Relaxed structures: Fm-3m ThSe(100) on Fm-3m PbSe(100)

1 cell of ThSe(100) on 1 of PbSe(100), with [01-1] along [011]; the film is strained by +3.7% and +3.7% in the plane and −1.2% along its normal. The learned potential PET-MAD placed the film on the substrate, for up to three pairs of terminations. DFT then relaxed up to 6 Å on each side of the interface, with the rest of the substrate held and the rest of the film rigid, and the same atoms of each slab alone.

The interface (8 Pb, 12 Se and 4 Th atoms), relaxed in r2SCAN+rVV10:
24
Lattice="4.3452 0 0 0 4.3452 0 0 0 48" pbc="T T F"
Pb 2.167 2.171 7.201
Se 4.343 4.338 7.181
Pb 4.342 0 10.078
Se 2.168 2.169 10.086
Se 0 0 13.287
Pb 2.173 2.173 13.287
Pb 0 0 16.36
Se 2.173 2.173 16.36
Se 0 0 19.432
Pb 2.173 2.173 19.432
Pb 0 0 22.505
Se 2.173 2.173 22.505
Pb 2.159 2.275 25.474
Se 4.332 0.096 25.564
Pb 4.318 0.204 28.536
Se 2.139 2.471 28.878
Se 4.308 0.357 31.61
Th 2.143 2.51 31.904
Th 0.09 4.302 34.636
Se 2.262 2.131 34.843
Se 0.162 4.072 37.591
Th 2.339 1.887 37.763
Th 0.323 3.545 40.348
Se 2.491 1.402 40.802

The strained slab of Fm-3m ThSe(100) alone (4 Se and 4 Th atoms), relaxed in r2SCAN+rVV10:
8
Lattice="4.3452 0 0 0 4.3452 0 0 0 22.4" pbc="T T F"
Se 4.222 0.036 6.537
Th 2.039 2.203 7.065
Th 0.074 0.281 9.614
Se 2.255 2.486 9.9
Se 0.164 0.402 12.631
Th 2.341 2.562 12.803
Th 0.325 4.219 15.388
Se 2.494 2.077 15.842
